Relaxed structures: Ge2CO2

In strained Ge2CO2, one O atom in 10 was replaced by N, F or Cl. All runs used one cell of 25 atoms, in which the atoms and the lattice normal to the strained plane relaxed.

Ge2CO2 (I-4m2), under -0.5% of biaxial strain in the (001) plane (on the ordered crystal's own axes), relaxed in PBE+D3(BJ) (GPAW):
{"group": "I-4m2", "cell": {"a": 3.115, "c": 12.614}, "sites": [["C", "2b", 0, 0, 0.5], ["Ge", "4f", 0, 0.5, 0.592], ["O", "4e", 0, 0, 0.1677]]}

N substituting for O in Ge2CO2 (I-4m2), under -0.5% of biaxial strain in the (001) plane (on the ordered crystal's own axes), 1 in 10, spin-polarized, relaxed in PBE+D3(BJ) (GPAW):
25
Lattice="3.1152 6.2304 0 6.2304 -3.1152 0 -1.5576 4.6728 -6.2867" pbc="T T T"
C 3.115 3.115 -6.27
C -0.013 6.239 -6.281
C 3.117 6.237 -6.283
C 6.228 6.224 -6.283
C 3.128 9.337 -6.281
Ge 1.561 3.111 -5.104
Ge 4.669 3.119 -5.104
Ge 1.554 6.24 -5.13
Ge 4.673 6.23 -5.122
Ge 1.562 9.336 -5.13
O 4.683 1.545 -4.175
O 1.547 4.685 -4.175
O 4.685 4.681 -4.159
O 1.558 7.788 -4.165
O 4.661 7.779 -4.159
N 3.115 3.115 -2.256
O 6.203 -0.011 -2.114
O 3.11 0.056 -2.1
O 6.257 3.126 -2.114
O 3.12 6.174 -2.1
Ge 1.552 3.115 -1.186
Ge 4.679 3.115 -1.186
Ge 1.558 0 -1.138
Ge 4.669 0.001 -1.144
Ge 7.792 3.114 -1.144

F substituting for O in Ge2CO2 (I-4m2), under -0.5% of biaxial strain in the (001) plane (on the ordered crystal's own axes), 1 in 10, relaxed in PBE+D3(BJ) (GPAW):
25
Lattice="3.1152 6.2304 0 6.2304 -3.1152 0 -1.5576 4.6728 -6.4434" pbc="T T T"
C 3.115 3.115 -6.44
C 3.12 6.241 -6.44
C 6.225 6.219 -6.44
Ge 1.561 3.118 -5.265
Ge 4.67 3.113 -5.265
Ge 1.553 6.255 -5.279
Ge 1.562 9.321 -5.279
Ge 4.673 6.23 -5.228
O 4.668 1.539 -4.339
O 1.562 4.692 -4.339
O 4.668 4.654 -4.294
O 1.558 7.788 -4.304
O 4.678 7.807 -4.294
O 6.124 0.005 -2.158
O 6.336 3.11 -2.158
O 3.084 0.035 -2.137
F 3.115 3.115 -2.146
O 3.146 6.195 -2.137
Ge 1.558 0 -1.162
Ge 4.612 0.001 -1.156
Ge 1.401 3.121 -1.163
Ge 4.829 3.109 -1.163
Ge 7.848 3.114 -1.156
C 1.55 1.569 -0.011
C 4.68 4.661 -0.011

Cl substituting for O in Ge2CO2 (I-4m2), under -0.5% of biaxial strain in the (001) plane (on the ordered crystal's own axes), 1 in 10, relaxed in PBE+D3(BJ) (GPAW):
25
Lattice="3.1152 6.2304 0 6.2304 -3.1152 0 -1.5576 4.6728 -6.9819" pbc="T T T"
C -0.009 6.241 -6.98
C 3.121 6.236 -6.961
C 6.225 6.225 -6.961
C 3.125 9.335 -6.98
C 3.115 3.115 -6.949
Ge 1.557 3.124 -5.772
Ge 4.674 3.106 -5.772
Ge 1.551 6.266 -5.794
Ge 1.564 9.31 -5.794
Ge 4.673 6.23 -5.732
O 4.686 1.524 -4.852
O 1.544 4.706 -4.852
O 4.69 4.654 -4.803
O 1.558 7.788 -4.804
O 4.656 7.807 -4.803
Cl 3.115 3.115 -2.654
O 6.102 0.008 -2.154
O 6.359 3.107 -2.154
O 3.081 0.007 -2.133
O 3.15 6.224 -2.133
Ge 1.558 0 -1.152
Ge 4.6 -0.007 -1.139
Ge 1.354 3.125 -1.131
Ge 4.877 3.106 -1.131
Ge 7.861 3.122 -1.139
